Relaxed structures from a DFT study of amorphous LiAl; melt-quenched

They can include metastable forms, forms that only their symmetry keeps from distorting, and reference structures, such as a clean host or a free molecule. Many lattices were held, and may come from another functional. Learned potentials proposed many of the starting structures, and made any amorphous part.

A cell of the glass (70 Al and 70 Li atoms), relaxed in PBEsol with its volume free:
140
Lattice="13.4148 0 0 0 13.4148 0 0 0 13.4148" pbc="T T T"
Li 9.91 5.429 0.02
Li 11.46 8.081 0.074
Al 8.855 2.781 0.215
Li 9.305 11.191 0.22
Al 7.971 0.131 0.346
Li 4.362 4.185 0.316
Al 8.6 8.484 0.276
Li 5.574 8.625 0.27
Li 2.491 13.245 0.44
Li 13.306 0.84 0.548
Al 2.102 2.736 0.484
Al 0.793 10.331 0.555
Li 6.755 11.124 0.618
Li 7.206 5.15 0.66
Al 2.725 8.39 0.93
Li 1.817 5.598 1.014
Al 11.269 3.018 1.154
Li 3.803 10.999 1.346
Li 10.67 0.114 1.387
Al 12.252 5.691 1.374
Al 4.608 6.352 1.71
Li 4.333 1.624 1.801
Li 0.266 3.496 1.956
Li 11.19 10.388 1.989
Li 9.86 7.042 2.21
Li 0.028 8.07 2.261
Al 7.366 1.756 2.413
Li 7.089 7.189 2.371
Li 7.605 9.737 2.517
Al 9.082 4.267 2.588
Li 0.152 12.123 2.636
Al 1.654 1.257 2.71
Al 4.734 8.816 2.835
Al 8.667 12.373 2.753
Li 5.866 12.746 2.915
Li 3.075 3.983 3.007
Li 6.06 4.251 2.971
Al 12.458 1.407 3.148
Al 2.576 7.154 3.323
Li 1.924 9.824 3.262
Al 11.7 4.108 3.53
Al 0.474 5.585 3.562
Li 9.895 1.725 3.707
Li 2.958 12.583 3.938
Al 5.452 1.954 4.274
Li 9.58 9.366 4.334
Li 11.092 12.623 4.299
Al 0.73 3.115 4.549
Li 4.933 6.541 4.505
Li 11.441 6.874 4.489
Al 12.506 9.967 4.462
Li 8.046 5.996 4.636
Al 7.314 11.138 4.73
Al 7.826 3.072 4.778
Al 6.672 8.543 4.787
Li 4.627 10.527 4.848
Al 7.78 0.316 4.986
Al 2.952 1.716 4.967
Al 0.596 7.75 5.049
Li 0.433 0.215 5.252
Al 10.121 4.224 5.491
Li 2.654 4.842 5.596
Al 11.961 2.257 5.747
Li 3.062 8.528 5.749
Al 1.447 11.047 5.745
Al 5.106 13.129 5.676
Al 5.58 4.317 5.827
Li 12.825 5.045 6.159
Li 9.519 11.542 6.312
Al 10.999 8.985 6.648
Al 9.724 6.533 6.83
Al 12.389 11.536 6.781
Li 9.58 1.496 6.886
Li 8.105 4.363 7.004
Al 6.881 6.642 7.03
Li 8.266 9.142 6.954
Li 2.527 0.056 7.083
Al 6.756 1.855 7.099
Al 4.1 2.451 7.238
Al 4.174 6.415 7.181
Al 5.422 8.862 7.241
Li 1.214 2.703 7.293
Al 0.311 9.145 7.254
Li 6.782 11.55 7.255
Li 3.815 11.218 7.372
Li 1.47 6.607 7.567
Al 12.575 0.683 7.815
Al 12.155 7.003 8.141
Li 10.962 4.025 8.168
Al 5.073 0.117 8.347
Li 5.939 4.14 8.553
Li 3.124 8.868 8.639
Al 10.567 12.381 8.573
Al 3.115 4.532 8.757
Li 7.976 0.009 8.958
Al 8.414 2.922 9.095
Al 9.848 8.12 9.081
Li 0.994 11.03 9.109
Al 8.408 5.76 9.243
Li 11.79 9.973 9.159
Al 1.264 0.25 9.424
Li 7.193 8.338 9.357
Al 8.685 10.612 9.416
Li 5.491 6.422 9.472
Li 5.741 10.822 9.528
Al 10.578 1.464 9.611
Li 3.189 2.077 9.717
Al 0.677 8.204 9.737
Li 0.27 5.37 9.784
Li 13.15 2.512 9.956
Li 2.848 6.744 10.156
Li 5.984 1.749 10.291
Al 12.374 12.859 10.453
Li 3.673 12.916 10.711
Al 11.746 7.269 10.857
Al 4.878 8.586 10.919
Li 10.408 4.055 10.971
Al 4.807 4.279 11.077
Li 9.797 12.466 11.245
Al 8.478 1.451 11.343
Li 7.561 4.133 11.37
Al 6.986 12.483 11.412
Li 9.129 7.104 11.466
Al 2.2 4.379 11.589
Al 10.232 9.649 11.567
Al 13.031 9.71 11.621
Li 2.415 9.479 11.7
Al 7.326 9.713 11.693
Al 1.352 1.4 11.768
Al 1.133 12.051 11.826
Li 6.588 6.748 11.942
Al 4.805 10.899 12.183
Li 11.151 1.367 12.289
Al 3.962 1.919 12.273
Li 0.76 7.096 12.402
Li 13.141 3.954 12.635
Al 3.819 6.606 12.561
Al 11.952 11.795 12.982
Li 6.363 2.334 13.177
Al 5.226 13.222 13.388

A cell of the glass (70 Al and 70 Li atoms), relaxed in PBEsol with its volume free:
140
Lattice="13.4387 0 0 0 13.4387 0 0 0 13.4387" pbc="T T T"
Al 5.495 0.397 0.212
Al 4.742 3.133 0.177
Al 11.016 0.309 0.348
Li 4.531 5.967 0.285
Al 8.262 0.124 0.35
Li 1.703 11.291 0.39
Al 10.66 5.138 0.593
Li 11.088 9.606 0.605
Al 2.86 0.97 0.665
Al 6.071 8.494 0.934
Al 7.812 6.524 0.964
Al 3.927 9.919 0.985
Li 6.632 11.261 0.974
Li 0.326 1.67 1.123
Al 7.128 2.264 1.312
Al 13.322 4.545 1.262
Al 12.517 11.769 1.43
Li 1.641 6.656 1.512
Al 11.29 2.709 1.632
Li 0.5 9.302 1.679
Li 8.518 9.172 1.883
Al 12.146 7.134 1.981
Al 4.11 12.374 2.012
Li 9.782 11.951 2.08
Al 8.8 4.152 2.237
Li 2.855 4.13 2.444
Li 6.009 4.551 2.437
Li 9.282 1.212 2.512
Al 4.77 1.75 2.532
Li 4.155 7.611 2.466
Li 1.436 12.8 2.654
Al 9.56 6.868 2.931
Li 6.737 13.199 2.933
Li 12.139 0.436 3.132
Al 11.25 4.819 3.294
Li 11.052 9.48 3.311
Li 5.555 10.357 3.402
Al 13.385 2.939 3.472
Al 6.816 7.718 3.481
Li 0.306 5.638 3.642
Al 2.28 1.674 3.692
Li 2.712 10.205 3.652
Al 8.251 10.935 4.004
Li 7.233 2.454 4.114
Al 0.028 8.348 4.103
Li 13.37 11.109 4.086
Al 2.356 7.031 4.233
Li 10.583 2.348 4.612
Li 4.799 5.705 4.584
Al 4.275 13.363 4.617
Li 10.804 11.953 4.68
Al 4.51 3.082 4.791
Al 8.641 0.106 4.94
Al 4.522 8.31 5.018
Li 9.046 4.872 5.071
Li 11.411 6.827 5.065
Li 9.099 8.412 5.166
Li 2.02 4.256 5.348
Al 12.527 4.317 5.587
Al 6.788 9.566 5.748
Al 6.421 12.234 5.74
Al 1.877 12.437 5.654
Li 13.281 1.381 5.814
Al 6.948 6.718 5.974
Li 1.612 9.425 6.025
Al 0.524 6.57 6.131
Li 11.9 9.43 6.178
Al 2.874 1.76 6.35
Al 6.558 4.109 6.289
Al 4.137 10.565 6.367
Al 8.513 2.298 6.623
Li 5.759 1.406 6.686
Li 3.303 6.498 6.739
Al 10.548 0.311 6.766
Li 9.145 10.928 6.805
Li 12.753 12.011 7.205
Al 11.001 3.071 7.262
Al 4.224 4.061 7.611
Al 5.199 8.239 7.643
Al 3.945 12.912 7.559
Al 8.019 8.335 7.843
Al 8.029 13.294 7.837
Li 0.633 3.405 7.892
Al 1.344 0.471 8.053
Li 9.02 4.873 8.084
Li 11.875 5.811 8.057
Li 13.25 8.203 8.111
Li 6.395 10.871 8.067
Al 1.739 11.172 8.258
Li 2.623 8.623 8.494
Al 10.555 8.954 8.547
Al 12.278 1.139 8.566
Al 1.412 6.115 8.643
Li 6.62 5.923 8.719
Li 6.656 2.826 8.823
Al 3.699 1.8 8.946
Li 10.673 12.184 9.242
Li 9.417 1.928 9.317
Al 4.073 6.344 9.327
Li 4.243 10.679 9.485
Li 5.793 0.03 9.576
Al 12.716 10.16 9.72
Li 11.667 3.373 9.877
Li 2.567 4.062 9.938
Al 6.395 8.615 9.989
Li 8.274 10.839 9.987
Al 0.045 12.622 10.059
Li 8.957 7.232 10.228
Li 2.722 12.989 10.173
Al 11.751 7.436 10.477
Li 0.899 1.857 10.571
Al 0.937 7.989 10.554
Al 8.123 4.36 10.684
Li 0.044 5.207 10.728
Li 5.129 4.209 10.961
Al 3.859 8.424 11.032
Al 1.898 10.527 10.994
Al 11.67 0.949 11.18
Al 10.411 9.594 11.206
Al 9.172 0.026 11.263
Al 10.567 5.206 11.428
Li 4.003 1.523 11.598
Al 2.583 6.124 11.71
Li 6.999 1.89 11.791
Li 6.385 6.67 11.829
Al 6.8 12.393 11.827
Li 11.672 11.813 12.029
Li 5.646 10.027 12.101
Li 7.991 8.844 12.445
Li 13.07 9.575 12.385
Al 12.379 3.291 12.485
Li 3.907 12.038 12.479
Li 0.557 13.321 12.632
Li 9.531 2.687 12.701
Li 1.951 3.657 12.918
Li 13.144 6.75 12.891
Li 9.085 11.202 12.891
Li 10.243 7.455 13.033
Al 2.132 8.507 13.01
Al 7.137 4.356 13.122

A cell of the glass (70 Al and 70 Li atoms), relaxed in PBEsol with its volume free:
140
Lattice="13.3834 0 0 0 13.3834 0 0 0 13.3834" pbc="T T T"
Li 11.139 11.725 0.112
Li 7.082 8.051 0.225
Li 2.81 10.402 0.159
Li 6.099 10.771 0.207
Li 10.701 5.987 0.274
Li 11.524 8.883 0.37
Al 6.937 2.526 0.483
Li 0.17 5.885 0.591
Al 11.363 1.316 0.748
Al 4.221 1.605 0.667
Li 0.685 2.19 1.029
Li 4.961 6.298 1.022
Al 0.367 10.566 1.304
Li 2.632 4.464 1.457
Al 2.358 7.771 1.457
Al 11.268 3.82 1.748
Li 2.155 12.902 1.694
Li 9.359 8.052 1.845
Li 8.177 4.973 1.862
Al 4.769 8.947 1.866
Al 8.731 10.866 1.873
Li 4.629 12.364 1.897
Li 7.079 0.072 2.104
Al 9.13 2.171 2.1
Al 12.907 13.032 2.064
Al 5.212 3.809 2.184
Li 10.205 13.069 2.544
Li 13.128 8.276 2.654
Al 6.78 7.491 2.805
Al 11.355 10.539 2.833
Al 2.777 10.241 2.938
Al 3.966 1.513 3.227
Al 1.274 6.091 3.21
Li 11.443 5.873 3.329
Al 11.999 1.816 3.42
Li 6.121 10.646 3.462
Li 0.359 3.775 3.63
Li 6.951 2.347 3.727
Li 4.116 6.785 3.713
Al 1.252 1.097 3.821
Li 0.771 11.505 3.761
Al 8.411 9.38 4.129
Al 6.558 5.114 4.225
Al 9.293 4.01 4.332
Al 8.779 6.69 4.284
Li 8.289 12.258 4.325
Li 3.39 3.955 4.386
Li 10.942 8.253 4.415
Al 3.221 12.455 4.415
Al 1.8 8.277 4.513
Al 11.856 12.593 4.62
Al 9.734 1.378 4.69
Al 5.649 13.32 4.681
Li 13.047 9.868 5.295
Al 13.076 6.727 5.405
Li 6.413 7.886 5.444
Al 10.357 10.481 5.627
Li 11.771 3.816 5.695
Li 2.257 5.954 5.785
Li 3.398 1.389 5.906
Al 2.311 10.413 5.965
Al 0.964 12.882 5.965
Al 10.574 6.113 6.113
Li 5.041 10.695 6.112
Li 7.644 0.905 6.235
Li 12.078 1.185 6.273
Li 1.068 2.57 6.315
Li 5.756 2.961 6.25
Al 5.025 5.72 6.319
Al 3.839 8.15 6.305
Li 7.747 10.919 6.648
Al 9.844 12.883 6.617
Li 7.909 5.241 6.864
Li 8.875 8.129 6.951
Al 11.673 8.611 7.134
Li 12.25 11.87 7.22
Al 3.352 3.985 7.341
Al 1.155 8.197 7.281
Li 9.593 2.552 7.376
Li 5.745 13.212 7.419
Li 3.263 12.506 7.6
Li 0.796 4.989 7.734
Al 12.459 2.833 8.232
Li 5.824 7.89 8.335
Li 1.023 11.065 8.269
Al 0.45 0.463 8.362
Al 3.196 6.492 8.379
Li 10.438 4.955 8.506
Li 3.46 9.833 8.48
Li 10.435 10.734 8.515
Li 12.593 6.627 8.614
Li 4.159 1.892 8.717
Al 6.919 1.881 8.694
Al 8.105 12.758 8.744
Li 5.828 4.647 8.784
Li 10.951 0.433 8.939
Al 5.976 10.927 8.864
Li 1.672 2.812 9.221
Al 10.374 7.74 9.348
Al 7.965 6.541 9.686
Li 13.253 9.074 9.693
Li 8.418 9.635 9.655
Al 8.266 3.833 9.839
Al 2.373 13.33 10.063
Al 5.219 13.381 10.149
Al 12.85 4.48 10.231
Al 10.696 2.797 10.262
Li 3.411 4.498 10.291
Al 12.669 12.075 10.257
Al 1.253 6.385 10.409
Li 3.147 8.244 10.47
Li 0.07 1.687 10.834
Al 9.69 12.022 10.813
Li 8.35 1.113 10.946
Al 1.853 10.783 10.877
Li 10.254 5.325 11.069
Li 5.265 6.356 11.112
Li 6.534 8.841 11.081
Al 10.885 9.715 11.072
Al 4.495 10.639 11.125
Li 6.06 2.672 11.159
Al 7.085 11.649 11.203
Al 12.145 7.258 11.499
Li 3.218 1.951 11.617
Al 11.155 0.596 11.665
Al 9.263 7.621 11.954
Al 1.404 3.951 12.106
Li 13.093 10.374 12.188
Li 7.457 5.158 12.324
Al 1.161 8.343 12.44
Al 3.447 12.771 12.484
Al 12.154 3.553 12.639
Al 2.819 6.197 12.592
Al 6.075 0.177 12.745
Al 4.412 8.413 12.731
Al 8.777 10.142 12.704
Li 0.595 12.909 12.695
Li 9.455 3.02 12.808
Al 4.589 4.058 12.903
Li 8.839 13.219 13.379
